Relaxed surfaces of AgAl2PS6 (Fdd2)

Miller indices refer to the conventional cell with roughly a = 8.0 Å, b = 8.1 Å, c = 28.8 Å. A slab's termination, or an adsorbate's site, needn't be the most stable one. Unless it was free, the lattice is the bulk crystal's, which may come from another functional.

A (100) slab (6 Ag, 12 Al, 6 P and 36 S atoms), relaxed in r2SCAN:
60
Lattice="8.0654 0 0 -4.0327 13.9176 0 0 0 24.8397" pbc="T T F"
S 7.714 1.039 6.518
S 3.415 6.857 6.459
S 0.112 10.434 6.945
S 0.314 5.945 7.554
S 4.324 10.417 7.56
S 4.084 1.113 7.729
Al 6.279 1.817 7.838
P 2.073 6.868 7.783
Al -1.682 11.136 7.784
Ag 1.256 1.95 7.997
S 6.093 3.651 9.098
Ag 0.138 9.587 9.224
S -1.807 12.853 9.32
Al 4.131 9.293 9.413
S 1.793 12.93 9.43
P -0.037 13.867 9.413
Al -0.039 4.682 9.495
S 2.2 7.91 9.498
S 1.918 3.6 9.66
S -2.07 7.941 9.654
S 3.958 10.562 11.23
S 3.901 0.957 11.253
Ag 5.982 2.468 11.349
S -0.248 5.867 11.44
P 6.057 6.915 11.446
Al 2.055 11.694 11.365
Al 2.046 2.306 11.477
S 4.275 5.916 11.513
S 0.118 1.041 11.616
S 0.155 10.542 11.556
S -1.898 8 13.224
S 2.171 3.583 13.283
S 2.259 12.875 13.327
Al 0.03 9.265 13.363
S -2.264 12.825 13.4
P 4.04 13.874 13.393
Al 4.071 4.736 13.475
Ag 3.966 9.427 13.49
S 5.975 3.603 13.61
S 1.885 7.916 13.587
S -0.054 0.982 15.186
S -0.098 10.559 15.179
S 4.216 0.952 15.342
Al -2.055 11.641 15.344
Al 6.147 2.334 15.426
S 3.809 5.971 15.409
P 1.98 6.908 15.427
S 0.21 5.894 15.519
Ag 2.154 2.628 15.616
S 4.077 10.609 15.742
Ag -0.76 8.909 16.842
Al 4.263 8.776 17.001
Al 0.334 4.177 17.055
S 2.068 8.072 17.111
P 0.056 13.827 17.056
S 6.34 3.458 17.28
S -1.702 12.904 17.286
S 2.128 3.475 17.895
S 5.697 7.998 18.322
S 1.398 13.815 18.381

A (100) slab with CO added as an adsorbate (6 Ag, 12 Al, 1 C, 1 O, 6 P and 36 S atoms), relaxed in r2SCAN with the first 30 atoms held:
62
Lattice="8.0654 0 0 -4.0327 13.9176 0 0 0 24.8397" pbc="T T F"
S 3.415 6.857 5.209
S 7.714 1.039 5.268
S 0.112 10.434 5.695
S 0.314 5.945 6.304
S 4.324 10.417 6.31
S 4.084 1.113 6.479
P 2.073 6.868 6.533
Al -1.682 11.136 6.534
Al 6.279 1.817 6.588
Ag 1.256 1.95 6.747
S 6.093 3.651 7.848
Ag 0.138 9.587 7.974
S -1.807 12.853 8.07
Al -0.039 4.682 8.245
S 2.2 7.91 8.248
Al 4.131 9.293 8.163
S 1.793 12.93 8.18
P -0.037 13.867 8.163
S 1.918 3.6 8.41
S -2.07 7.941 8.404
S 3.901 0.957 10.003
S 3.958 10.562 9.98
Ag 5.982 2.468 10.099
Al 2.055 11.694 10.115
Al 2.046 2.306 10.227
S -0.248 5.867 10.19
P 6.057 6.915 10.196
S 4.275 5.916 10.263
S 0.155 10.542 10.306
S 0.118 1.041 10.366
S 2.177 3.595 12.024
S -1.901 8.001 11.972
Al 0.025 9.263 12.11
S 2.252 12.877 12.078
Al 4.082 4.735 12.224
Ag 3.948 9.417 12.23
S -2.277 12.819 12.159
P 4.032 13.88 12.151
S 1.872 7.904 12.331
S 5.984 3.607 12.359
S -0.057 0.991 13.942
S -0.102 10.551 13.931
S 4.194 0.974 14.096
Al -2.064 11.627 14.099
Al 6.143 2.345 14.185
S 0.206 5.846 14.234
S 3.801 5.981 14.16
P 1.948 6.885 14.163
Ag 2.101 2.674 14.35
S 4.087 10.556 14.503
Ag -0.758 8.877 15.569
Al 4.269 8.678 15.699
P 0.068 13.804 15.777
S 2.051 8.049 15.854
S 6.264 3.474 16.036
Al 0.234 4.332 16.021
S -1.7 12.897 16.03
S 2.064 3.447 16.642
S 5.711 7.91 17.03
S 1.432 13.745 17.08
C 0.125 5.612 17.707
O 0.28 6.122 18.696

A (100) slab with CO added as an adsorbate (6 Ag, 12 Al, 1 C, 1 O, 6 P and 36 S atoms), relaxed in r2SCAN with the first 30 atoms held:
62
Lattice="8.0654 0 0 -4.0327 13.9176 0 0 0 24.8397" pbc="T T F"
S 3.415 6.857 5.209
S 7.714 1.039 5.268
S 0.112 10.434 5.695
S 0.314 5.945 6.304
S 4.324 10.417 6.31
S 4.084 1.113 6.479
P 2.073 6.868 6.533
Al -1.682 11.136 6.534
Al 6.279 1.817 6.588
Ag 1.256 1.95 6.747
S 6.093 3.651 7.848
Ag 0.138 9.587 7.974
S -1.807 12.853 8.07
Al -0.039 4.682 8.245
S 2.2 7.91 8.248
Al 4.131 9.293 8.163
S 1.793 12.93 8.18
P -0.037 13.867 8.163
S 1.918 3.6 8.41
S -2.07 7.941 8.404
S 3.901 0.957 10.003
S 3.958 10.562 9.98
Ag 5.982 2.468 10.099
Al 2.055 11.694 10.115
Al 2.046 2.306 10.227
S -0.248 5.867 10.19
P 6.057 6.915 10.196
S 4.275 5.916 10.263
S 0.155 10.542 10.306
S 0.118 1.041 10.366
S 2.144 3.63 12.014
S -1.887 7.997 11.984
S 2.248 12.862 12.063
P 4.04 13.837 12.116
Al 4.085 4.73 12.216
Al 0.016 9.317 12.153
S -2.264 12.808 12.15
Ag 4.007 9.459 12.264
S 5.998 3.633 12.373
S 1.895 7.956 12.362
S -0.111 0.949 13.894
S -0.08 10.625 13.962
S 4.173 0.99 14.081
Al 6.082 2.281 14.148
Ag 2.014 2.496 14.237
S 3.837 5.948 14.161
P 2.034 6.931 14.178
Al -2.016 11.76 14.197
S 0.303 5.839 14.276
S 4.11 10.659 14.498
Ag -0.759 9.006 15.629
Al 0.515 4.056 15.663
Al 4.29 8.861 15.775
S 2.104 8.076 15.873
P 3.859 0.322 16.031
S -1.909 13.127 16.024
S 6.589 3.268 16.053
C 2.44 2.655 16.332
O 3.25 1.778 16.844
S 1.335 13.646 17.015
S 5.713 7.993 17.055
S 1.992 3.93 17.367

A (100) slab with CO added as an adsorbate (6 Ag, 12 Al, 1 C, 1 O, 6 P and 36 S atoms), relaxed in r2SCAN with the first 30 atoms held:
62
Lattice="8.0654 0 0 -4.0327 13.9176 0 0 0 24.8397" pbc="T T F"
S 3.415 6.857 5.209
S 7.714 1.039 5.268
S 0.112 10.434 5.695
S 0.314 5.945 6.304
S 4.324 10.417 6.31
S 4.084 1.113 6.479
P 2.073 6.868 6.533
Al -1.682 11.136 6.534
Al 6.279 1.817 6.588
Ag 1.256 1.95 6.747
S 6.093 3.651 7.848
Ag 0.138 9.587 7.974
S -1.807 12.853 8.07
Al -0.039 4.682 8.245
S 2.2 7.91 8.248
Al 4.131 9.293 8.163
S 1.793 12.93 8.18
P -0.037 13.867 8.163
S 1.918 3.6 8.41
S -2.07 7.941 8.404
S 3.901 0.957 10.003
S 3.958 10.562 9.98
Ag 5.982 2.468 10.099
Al 2.055 11.694 10.115
Al 2.046 2.306 10.227
S -0.248 5.867 10.19
P 6.057 6.915 10.196
S 4.275 5.916 10.263
S 0.155 10.542 10.306
S 0.118 1.041 10.366
S 2.178 3.576 12.035
S -1.897 7.999 11.973
Al 0.024 9.278 12.134
S -2.257 12.838 12.137
S 2.262 12.873 12.079
P 4.041 13.876 12.14
Al 4.079 4.728 12.215
Ag 3.971 9.423 12.24
S 1.883 7.926 12.344
S 5.991 3.611 12.351
S -0.046 0.983 13.933
S -0.126 10.561 13.953
S 4.222 0.972 14.07
S 3.817 5.957 14.143
Al -2.053 11.656 14.075
Al 6.162 2.342 14.165
P 1.986 6.894 14.17
S 0.216 5.897 14.271
Ag 2.163 2.645 14.376
S 4.078 10.637 14.483
Al 4.326 8.759 15.648
Al 0.335 4.187 15.806
P 0.077 13.825 15.767
S 2.144 8.05 15.861
S 6.343 3.455 16.027
S -1.694 12.932 16.022
Ag -0.371 9.447 16.265
S 2.124 3.483 16.658
S -2.216 7.97 16.838
S 1.444 13.782 17.07
C 0.375 10.453 17.994
O 0.375 10.718 19.091

A (100) slab (6 Ag, 12 Al, 6 P and 36 S atoms), relaxed in HSE06+D4 with the first 30 atoms held:
60
Lattice="8.0654 0 0 -4.0327 13.9176 0 0 0 24.8397" pbc="T T F"
S 3.415 6.857 5.209
S 7.714 1.039 5.268
S 0.112 10.434 5.695
S 0.314 5.945 6.304
S 4.324 10.417 6.31
S 4.084 1.113 6.479
P 2.073 6.868 6.533
Al -1.682 11.136 6.534
Al 6.279 1.817 6.588
Ag 1.256 1.95 6.747
S 6.093 3.651 7.848
Ag 0.138 9.587 7.974
S -1.807 12.853 8.07
Al -0.039 4.682 8.245
S 2.2 7.91 8.248
Al 4.131 9.293 8.163
S 1.793 12.93 8.18
P -0.037 13.867 8.163
S 1.918 3.6 8.41
S -2.07 7.941 8.404
S 3.901 0.957 10.003
S 3.958 10.562 9.98
Ag 5.982 2.468 10.099
Al 2.055 11.694 10.115
Al 2.046 2.306 10.227
S -0.248 5.867 10.19
P 6.057 6.915 10.196
S 4.275 5.916 10.263
S 0.155 10.542 10.306
S 0.118 1.041 10.366
S 2.182 3.604 12.001
S -1.893 7.99 11.962
Al 0.044 9.23 12.07
S -2.262 12.8 12.072
S 2.269 12.868 12.064
P -4.011 13.851 12.108
Al 4.095 4.719 12.194
S 1.882 7.87 12.226
Ag 3.952 9.38 12.192
S 6.023 3.64 12.311
S -0.048 0.948 13.893
S 4.213 0.97 13.892
S -0.08 10.545 13.863
Al -2.056 11.584 13.988
Al 6.16 2.307 14.075
S 0.198 5.847 14.095
S 3.804 5.981 14.094
P 1.956 6.866 14.053
Ag 2.113 2.568 14.296
S 4.079 10.573 14.419
Ag -0.754 8.848 15.468
P 0.142 13.715 15.511
Al 4.249 8.656 15.559
Al 0.294 4.192 15.695
S 2.032 8.046 15.714
S 6.328 3.402 15.942
S -1.651 12.922 15.868
S 2.117 3.566 16.515
S 1.617 13.518 16.66
S 5.682 7.837 16.85

A (100) slab with CO added as an adsorbate (6 Ag, 12 Al, 1 C, 1 O, 6 P and 36 S atoms), relaxed in HSE06+D4 with the first 30 atoms held:
62
Lattice="8.0654 0 0 -4.0327 13.9176 0 0 0 24.8397" pbc="T T F"
S 3.415 6.857 5.209
S 7.714 1.039 5.268
S 0.112 10.434 5.695
S 0.314 5.945 6.304
S 4.324 10.417 6.31
S 4.084 1.113 6.479
P 2.073 6.868 6.533
Al -1.682 11.136 6.534
Al 6.279 1.817 6.588
Ag 1.256 1.95 6.747
S 6.093 3.651 7.848
Ag 0.138 9.587 7.974
S -1.807 12.853 8.07
Al -0.039 4.682 8.245
S 2.2 7.91 8.248
Al 4.131 9.293 8.163
S 1.793 12.93 8.18
P -0.037 13.867 8.163
S 1.918 3.6 8.41
S -2.07 7.941 8.404
S 3.901 0.957 10.003
S 3.958 10.562 9.98
Ag 5.982 2.468 10.099
Al 2.055 11.694 10.115
Al 2.046 2.306 10.227
S -0.248 5.867 10.19
P 6.057 6.915 10.196
S 4.275 5.916 10.263
S 0.155 10.542 10.306
S 0.118 1.041 10.366
S 2.189 3.618 11.992
S -1.9 7.991 11.959
Al 0.033 9.232 12.069
S -2.276 12.788 12.072
S 2.264 12.868 12.063
P 4.047 13.851 12.111
Al 4.105 4.722 12.196
S 1.855 7.852 12.226
Ag 3.918 9.358 12.169
S 6.024 3.638 12.319
S -0.049 0.949 13.895
S 4.2 0.978 13.889
S -0.083 10.547 13.86
Al -2.07 11.569 13.987
Al 6.155 2.306 14.089
S 0.191 5.799 14.09
S 3.787 6.004 14.099
P 1.913 6.853 14.055
Ag 2.054 2.584 14.274
S 4.088 10.505 14.412
Al 4.248 8.549 15.493
Ag -0.771 8.852 15.45
P 0.122 13.71 15.492
S 2.008 8.038 15.713
Al 0.23 4.304 15.887
S -1.675 12.918 15.854
S 6.282 3.397 15.956
S 2.093 3.513 16.505
S 1.593 13.498 16.644
S 5.69 7.787 16.823
C 0.056 5.633 17.559
O 0.183 6.167 18.531
